Relaxed structures from a DFT study of Ir(cyclo[C(CHCH3)CHCHCHCH]) adsorbed on Al/Ir-terminated IrAl(110)

They can include metastable forms and reference structures, such as a clean host or a free molecule. Learned potentials proposed many of the starting structures, and made any amorphous part.

A slab (Al32C7H8Ir33), relaxed in rev-vdW-DF2 with the first 32 atoms held:
80
Lattice="10.4141 0 0 -3.4714 9.8185 0 0 0 25" pbc="T T F"
Ir 0.868 1.227 6
Al 3.471 1.227 6
Ir 6.075 1.227 6
Al 8.678 1.227 6
Al 0 3.682 6
Ir 2.603 3.682 6
Al 5.207 3.682 6
Ir 7.81 3.682 6
Ir -0.868 6.136 6
Al 1.736 6.136 6
Ir 4.339 6.136 6
Al 6.943 6.136 6
Al -1.736 8.591 6
Ir 0.868 8.591 6
Al 3.471 8.591 6
Ir 6.075 8.591 6
Al 0 0 8.126
Ir 2.603 0 8.126
Al 5.207 0 8.126
Ir 7.81 0 8.126
Ir -0.868 2.455 8.126
Al 1.736 2.455 8.126
Ir 4.339 2.455 8.126
Al 6.943 2.455 8.126
Al -1.736 4.909 8.126
Ir 0.868 4.909 8.126
Al 3.471 4.909 8.126
Ir 6.075 4.909 8.126
Ir -2.603 7.364 8.126
Al 0 7.364 8.126
Ir 2.603 7.364 8.126
Al 5.207 7.364 8.126
Ir 0.894 1.214 10.213
Ir 6.073 1.232 10.202
Al 8.692 1.229 10.246
Ir 2.567 3.705 10.219
Ir 7.817 3.678 10.197
Ir -0.85 6.105 10.189
Al 6.929 6.127 10.24
Ir 4.322 6.153 10.204
Ir 0.869 8.587 10.203
Ir 6.08 8.592 10.192
Al 3.473 1.224 10.308
Al 0.006 3.669 10.312
Al 5.203 3.696 10.262
Al 1.743 6.136 10.334
Al -1.729 8.601 10.307
Al 3.477 8.604 10.288
Ir 7.888 0.049 12.266
Ir 9.542 2.4 12.279
Ir 4.349 2.524 12.271
Ir 6.08 4.929 12.277
Ir 7.739 7.303 12.252
Ir 2.626 7.422 12.312
Al -0.146 7.206 12.352
Ir -0.804 9.797 12.361
Al 5.352 0.194 12.546
Al 1.747 2.411 12.466
Al 6.96 2.505 12.526
Ir 0.881 4.875 12.474
Al 8.66 4.854 12.462
Al 3.493 4.964 12.47
Al 5.183 7.38 12.502
Al -3.404 9.79 12.51
Ir 0.873 8.461 14.121
C 0.743 5.098 14.704
H 1.717 4.669 14.986
H -0.308 3.212 15.052
H -1.369 4.626 15.135
C 0.723 6.492 15.244
H -1.478 7.042 15.315
C -0.354 4.262 15.375
C -0.447 7.31 15.54
H 2.899 6.902 15.666
C 1.866 7.239 15.719
C -0.024 8.52 16.17
C 1.414 8.474 16.279
H -0.252 4.3 16.476
H -0.669 9.321 16.518
H 2.045 9.245 16.715

A slab (Al32C7H8Ir33), relaxed in rev-vdW-DF2 with the first 32 atoms held:
80
Lattice="10.4141 0 0 -3.4714 9.8185 0 0 0 25" pbc="T T F"
Ir 0.868 1.227 6
Al 3.471 1.227 6
Ir 6.075 1.227 6
Al 8.678 1.227 6
Al 0 3.682 6
Ir 2.603 3.682 6
Al 5.207 3.682 6
Ir 7.81 3.682 6
Ir -0.868 6.136 6
Al 1.736 6.136 6
Ir 4.339 6.136 6
Al 6.943 6.136 6
Al -1.736 8.591 6
Ir 0.868 8.591 6
Al 3.471 8.591 6
Ir 6.075 8.591 6
Al 0 0 8.126
Ir 2.603 0 8.126
Al 5.207 0 8.126
Ir 7.81 0 8.126
Ir -0.868 2.455 8.126
Al 1.736 2.455 8.126
Ir 4.339 2.455 8.126
Al 6.943 2.455 8.126
Al -1.736 4.909 8.126
Ir 0.868 4.909 8.126
Al 3.471 4.909 8.126
Ir 6.075 4.909 8.126
Ir -2.603 7.364 8.126
Al 0 7.364 8.126
Ir 2.603 7.364 8.126
Al 5.207 7.364 8.126
Ir 0.872 1.227 10.193
Ir 6.112 1.206 10.225
Al 0.017 3.686 10.242
Ir 2.62 3.672 10.199
Ir 7.822 3.677 10.198
Ir -0.858 6.128 10.195
Ir 4.306 6.157 10.221
Ir 0.891 8.542 10.211
Al -1.739 8.587 10.245
Ir 6.046 8.62 10.223
Al 3.476 1.233 10.308
Al 8.693 1.246 10.316
Al 5.214 3.671 10.277
Al 1.741 6.116 10.313
Al 6.954 6.134 10.269
Al 3.472 8.593 10.308
Ir -0.77 2.514 12.284
Ir 0.852 4.861 12.289
Ir 6.082 4.916 12.265
Ir -2.587 7.394 12.269
Al 1.612 9.692 12.33
Ir -0.92 9.757 12.271
Ir 4.359 2.491 12.36
Al 5.288 7.325 12.373
Ir 4.317 9.797 12.431
Al -0.007 0.036 12.486
Al 1.799 2.43 12.541
Al 7.115 2.566 12.493
Al 3.448 4.863 12.452
Al -1.734 4.952 12.549
Al -0.015 7.298 12.497
Ir 2.669 7.385 12.47
Ir 5.763 1.309 14.097
C 3.786 7.596 14.372
C 4.514 8.924 14.474
H 4.275 6.689 14.746
C 2.381 7.84 14.65
H 5.537 8.868 14.866
H 1.754 7.053 15.074
C 2.275 9.209 15.243
C 3.588 9.792 15.268
H 8.238 1.751 15.383
C 7.271 1.324 15.678
H 1.487 9.413 15.972
H 6.489 3 16.785
C 6.67 1.923 16.922
H 5.722 1.447 17.207
H 7.369 1.817 17.772

A slab (Al32C7H8Ir33), relaxed in rev-vdW-DF2 with the first 32 atoms held:
80
Lattice="10.4141 0 0 -3.4714 9.8185 0 0 0 25" pbc="T T F"
Ir 0.868 1.227 6
Al 3.471 1.227 6
Ir 6.075 1.227 6
Al 8.678 1.227 6
Al 0 3.682 6
Ir 2.603 3.682 6
Al 5.207 3.682 6
Ir 7.81 3.682 6
Ir -0.868 6.136 6
Al 1.736 6.136 6
Ir 4.339 6.136 6
Al 6.943 6.136 6
Al -1.736 8.591 6
Ir 0.868 8.591 6
Al 3.471 8.591 6
Ir 6.075 8.591 6
Al 0 0 8.126
Ir 2.603 0 8.126
Al 5.207 0 8.126
Ir 7.81 0 8.126
Ir -0.868 2.455 8.126
Al 1.736 2.455 8.126
Ir 4.339 2.455 8.126
Al 6.943 2.455 8.126
Al -1.736 4.909 8.126
Ir 0.868 4.909 8.126
Al 3.471 4.909 8.126
Ir 6.075 4.909 8.126
Ir -2.603 7.364 8.126
Al 0 7.364 8.126
Ir 2.603 7.364 8.126
Al 5.207 7.364 8.126
Ir 0.876 1.217 10.196
Al 3.475 1.215 10.238
Ir 6.077 1.225 10.193
Al 8.682 1.233 10.244
Ir 2.609 3.674 10.2
Ir 7.771 3.703 10.218
Ir 4.373 6.114 10.22
Ir -0.895 6.162 10.219
Ir 0.883 8.576 10.199
Ir 6.129 8.576 10.215
Al 0.002 3.669 10.269
Al 5.191 3.666 10.314
Al 1.749 6.127 10.27
Al 6.952 6.147 10.319
Al -1.72 8.594 10.314
Al 3.466 8.582 10.31
Ir 2.653 0.041 12.276
Ir 7.842 0.079 12.268
Ir 4.315 2.355 12.281
Ir 9.526 2.424 12.269
Ir 0.854 4.896 12.264
Ir 2.576 7.316 12.349
Al 5.281 7.542 12.347
Al -1.686 4.836 12.37
Ir 6.095 4.955 12.421
Al 0.039 7.385 12.446
Al 0.058 0.03 12.507
Al 6.907 2.462 12.493
Al 3.416 4.724 12.512
Ir -2.567 7.338 12.541
Al 1.782 9.768 12.531
Al 1.697 2.443 12.55
Ir 4.172 6.458 14.137
C 6.701 5.135 14.504
C 7.081 6.598 14.599
C -1.985 7.073 14.685
H 7.501 4.442 14.818
H -1.234 6.276 14.784
C 5.909 7.25 15.238
C 5.438 5.028 15.303
H -0.651 8.692 15.253
H -2.364 9.115 15.355
C -1.645 8.297 15.506
H 5.882 8.317 15.46
H 5.022 4.059 15.583
C 5.175 6.261 15.989
H -1.644 8.027 16.578
H 4.564 6.425 16.876

A slab (Al32C7H8Ir33), relaxed in rev-vdW-DF2 with the first 32 atoms held:
80
Lattice="10.4141 0 0 -3.4714 9.8185 0 0 0 25" pbc="T T F"
Ir 0.868 1.227 6
Al 3.471 1.227 6
Ir 6.075 1.227 6
Al 8.678 1.227 6
Al 0 3.682 6
Ir 2.603 3.682 6
Al 5.207 3.682 6
Ir 7.81 3.682 6
Ir -0.868 6.136 6
Al 1.736 6.136 6
Ir 4.339 6.136 6
Al 6.943 6.136 6
Al -1.736 8.591 6
Ir 0.868 8.591 6
Al 3.471 8.591 6
Ir 6.075 8.591 6
Al 0 0 8.126
Ir 2.603 0 8.126
Al 5.207 0 8.126
Ir 7.81 0 8.126
Ir -0.868 2.455 8.126
Al 1.736 2.455 8.126
Ir 4.339 2.455 8.126
Al 6.943 2.455 8.126
Al -1.736 4.909 8.126
Ir 0.868 4.909 8.126
Al 3.471 4.909 8.126
Ir 6.075 4.909 8.126
Ir -2.603 7.364 8.126
Al 0 7.364 8.126
Ir 2.603 7.364 8.126
Al 5.207 7.364 8.126
Ir 0.873 1.226 10.198
Ir 6.065 1.226 10.192
Al 8.685 1.243 10.25
Ir 2.597 3.683 10.196
Al 5.196 3.67 10.24
Ir 7.789 3.687 10.202
Ir 4.333 6.142 10.229
Ir -0.878 6.156 10.213
Ir 0.905 8.565 10.221
Ir 6.099 8.582 10.217
Al 3.472 1.22 10.271
Al -0.013 3.683 10.268
Al 1.734 6.136 10.317
Al 6.956 6.132 10.289
Al -1.719 8.597 10.258
Al 3.464 8.599 10.311
Ir 7.83 0.101 12.267
Ir 4.349 2.48 12.268
Ir 9.54 2.454 12.282
Ir 0.835 4.87 12.285
Ir 6.097 4.892 12.321
Ir -0.875 9.796 12.269
Al 3.443 4.902 12.441
Ir 7.805 7.327 12.377
Al 5.098 7.478 12.374
Al 0.014 0.019 12.517
Al 5.205 0.035 12.461
Al 1.732 2.432 12.508
Al -0.019 7.339 12.496
Ir 2.579 7.388 12.471
Al 6.952 2.492 12.561
Al -1.722 4.87 12.578
Ir 6.338 6.551 14.307
C 2.98 7.323 14.683
H 2.816 8.388 14.907
H 1.914 5.44 15.136
H 0.915 6.89 15.235
C 4.339 7.023 15.253
C 1.923 6.498 15.436
H 5.292 9.072 15.352
C 5.36 8.012 15.601
H 4.306 4.805 15.675
C 4.809 5.764 15.778
C 6.066 5.974 16.424
C 6.398 7.378 16.351
H 2.094 6.547 16.529
H 7.274 7.859 16.776
H 6.673 5.2 16.889

A slab (Al32C7H8Ir33), relaxed in rev-vdW-DF2 with the first 32 atoms held:
80
Lattice="10.4141 0 0 -3.4714 9.8185 0 0 0 25" pbc="T T F"
Ir 0.868 1.227 6
Al 3.471 1.227 6
Ir 6.075 1.227 6
Al 8.678 1.227 6
Al 0 3.682 6
Ir 2.603 3.682 6
Al 5.207 3.682 6
Ir 7.81 3.682 6
Ir -0.868 6.136 6
Al 1.736 6.136 6
Ir 4.339 6.136 6
Al 6.943 6.136 6
Al -1.736 8.591 6
Ir 0.868 8.591 6
Al 3.471 8.591 6
Ir 6.075 8.591 6
Al 0 0 8.126
Ir 2.603 0 8.126
Al 5.207 0 8.126
Ir 7.81 0 8.126
Ir -0.868 2.455 8.126
Al 1.736 2.455 8.126
Ir 4.339 2.455 8.126
Al 6.943 2.455 8.126
Al -1.736 4.909 8.126
Ir 0.868 4.909 8.126
Al 3.471 4.909 8.126
Ir 6.075 4.909 8.126
Ir -2.603 7.364 8.126
Al 0 7.364 8.126
Ir 2.603 7.364 8.126
Al 5.207 7.364 8.126
Ir 0.871 1.243 10.206
Ir 6.055 1.224 10.242
Ir 2.65 3.648 10.225
Ir 7.807 3.703 10.241
Ir -0.865 6.14 10.191
Ir 4.386 6.104 10.225
Ir 0.866 8.588 10.191
Ir 6.06 8.583 10.206
Al 3.465 1.211 10.309
Al 8.693 1.217 10.269
Al 0.016 3.692 10.251
Al 5.21 3.679 10.293
Al 1.737 6.135 10.265
Al 6.956 6.148 10.307
Al -1.74 8.594 10.265
Al 3.467 8.572 10.251
Ir -0.772 2.384 12.333
Al 6.925 2.47 12.288
Ir 0.875 4.886 12.268
Ir -2.55 7.389 12.3
Ir 2.626 7.364 12.267
Ir -0.874 9.76 12.301
Ir 4.439 9.751 12.336
Al -1.683 4.958 12.427
Al 3.411 4.95 12.388
Al 1.707 9.753 12.428
Al 1.754 2.406 12.47
Ir 4.371 2.482 12.465
Ir 6.057 4.874 12.461
Al 5.259 7.364 12.468
Al 0.04 7.334 12.584
Al -3.402 9.77 12.63
Ir 8.061 1.656 14.209
C 4.196 3.467 14.437
C 5.065 4.709 14.433
C 5.069 2.318 14.561
C 6.446 4.288 14.557
C 6.46 2.814 14.891
H 3.211 3.502 14.908
H 4.695 5.625 14.901
H 4.718 1.404 15.047
H 7.175 4.944 15.034
C 7.21 2.262 16.014
H 8.71 3.818 16.314
H 6.732 1.412 16.523
C 8.104 3.107 16.894
H 8.794 2.469 17.463
H 7.509 3.691 17.62
